Relaxed structures: Fm-3m Co2FeGa(111) on P-6m2 WC(10-10)

3 cells of Co2FeGa(111) on 5 of WC(10-10), with [10-1] along [1-213]; the film is strained by +1.9% and −2.7% in the plane and +0.5% along its normal. The learned potential PET-MAD placed the film on the substrate, for up to three pairs of terminations. DFT then relaxed up to 6 Å on each side of the interface, with the rest of the substrate held and the rest of the film rigid, and the same atoms of each slab alone.

The interface (25 C, 24 Co, 12 Fe, 12 Ga and 25 W atoms), relaxed in r2SCAN+rVV10:
98
Lattice="2.8329 2.9049 0 -8.4986 5.8098 0 0 0 38.4" pbc="T T F"
W -2.835 2.905 6.972
W -0.002 2.905 6.972
W 2.83 2.904 6.972
W -5.668 5.809 6.972
W -2.835 5.809 6.972
C -1.42 1.452 7.698
C 1.413 1.452 7.698
C -4.253 4.357 7.698
C -1.42 4.357 7.698
C -4.253 7.262 7.698
W -0.001 1.452 9.402
W -5.667 4.357 9.402
W -2.834 4.357 9.402
W -0.001 4.357 9.402
W -5.667 7.262 9.402
C -1.421 2.905 10.259
C 1.411 2.905 10.259
C -7.087 5.81 10.259
C -4.254 5.81 10.259
C -1.422 5.81 10.259
W 0 0 11.933
W -2.833 2.905 11.933
W 0 2.905 11.933
W -5.666 5.81 11.933
W -2.833 5.81 11.933
C -1.416 1.452 12.771
C 1.416 1.452 12.771
C -4.249 4.357 12.771
C -1.416 4.357 12.771
C -4.249 7.262 12.771
W -5.675 4.347 14.443
W -2.832 4.359 14.441
W 0.008 4.37 14.446
W 0.004 1.456 14.455
W -5.673 7.256 14.456
C -4.244 2.907 15.274
C -1.399 2.922 15.277
C 1.428 2.907 15.31
C -7.099 5.806 15.309
C -4.273 5.794 15.271
W -2.837 5.801 16.937
W 0.001 0.003 17.017
W -2.825 2.925 16.952
W 0.001 2.942 16.962
W -5.671 5.772 16.962
C -1.439 1.478 17.72
C -4.245 4.328 17.744
C -1.39 4.413 17.742
C -4.279 7.218 17.667
C -7.085 7.246 17.913
Co -1.487 5.832 19.14
Co -5.414 7.051 19.142
Co -0.288 1.806 19.161
Fe 0.185 4.192 19.537
Fe -3.8 5.24 19.619
Fe -7.364 6.121 19.938
Co -2.074 3.568 20.341
Co 1.682 2.635 20.623
Co -5.866 4.466 20.576
Ga -1.432 5.765 21.446
Ga -0.538 1.966 21.477
Ga -5.236 6.752 21.477
Co 0.123 4.168 22.199
Co -3.652 5.11 22.171
Co -7.445 6.103 22.272
Fe -2.087 3.506 23.016
Fe -5.852 4.452 23.033
Fe 1.685 2.539 23.061
Co -0.517 1.873 23.871
Co -1.452 5.736 23.855
Co -5.229 6.704 23.871
Ga 0.122 4.099 24.685
Ga -3.655 5.067 24.685
Ga -7.432 6.035 24.685
Co 1.696 2.485 25.505
Co -2.081 3.453 25.505
Co -5.858 4.421 25.505
Fe -0.507 1.839 26.325
Fe -1.451 5.713 26.325
Fe -5.229 6.681 26.325
Co 0.122 4.099 27.144
Co -3.655 5.067 27.144
Co -7.432 6.035 27.144
Ga 1.696 2.485 27.964
Ga -2.081 3.453 27.964
Ga -5.858 4.421 27.964
Co -0.507 1.839 28.784
Co -1.451 5.713 28.784
Co -5.229 6.681 28.784
Fe 0.122 4.099 29.603
Fe -3.655 5.067 29.603
Fe -7.432 6.035 29.603
Co 1.696 2.485 30.423
Co -2.081 3.453 30.423
Co -5.858 4.421 30.423
Ga -0.507 1.839 31.243
Ga -1.451 5.713 31.243
Ga -5.229 6.681 31.243

The strained slab of Fm-3m Co2FeGa(111) alone (24 Co, 12 Fe and 12 Ga atoms), relaxed in r2SCAN+rVV10:
48
Lattice="2.8329 2.9049 0 -8.4986 5.8098 0 0 0 25.6" pbc="T T F"
Co -0.761 2.268 6.712
Co -4.538 3.236 6.712
Co -5.483 7.109 6.712
Fe -0.127 4.506 7.552
Fe -3.905 5.474 7.552
Fe -7.682 6.442 7.552
Co 1.45 2.873 8.164
Co -2.328 3.841 8.164
Co -6.105 4.81 8.164
Ga -0.751 2.216 9.12
Ga -4.528 3.185 9.12
Ga -5.472 7.058 9.12
Co -0.117 4.453 9.935
Co -3.894 5.422 9.935
Co -7.671 6.39 9.935
Fe 1.46 2.827 10.741
Fe -2.317 3.795 10.741
Fe -6.094 4.763 10.741
Co -0.74 2.168 11.557
Co -4.517 3.137 11.557
Co -5.462 7.01 11.557
Ga -0.107 4.402 12.39
Ga -3.884 5.371 12.39
Ga -7.661 6.339 12.39
Co 1.467 2.788 13.21
Co -2.31 3.757 13.21
Co -6.087 4.725 13.21
Fe -0.736 2.143 14.03
Fe -4.513 3.111 14.03
Fe -5.457 6.984 14.03
Co -0.107 4.402 14.849
Co -3.884 5.371 14.849
Co -7.661 6.339 14.849
Ga 1.467 2.788 15.669
Ga -2.31 3.757 15.669
Ga -6.087 4.725 15.669
Co -0.736 2.143 16.488
Co -4.513 3.111 16.488
Co -5.457 6.984 16.488
Fe -0.107 4.402 17.308
Fe -3.884 5.371 17.308
Fe -7.661 6.339 17.308
Co 1.467 2.788 18.128
Co -2.31 3.757 18.128
Co -6.087 4.725 18.128
Ga -0.736 2.143 18.948
Ga -4.513 3.111 18.948
Ga -5.457 6.984 18.948
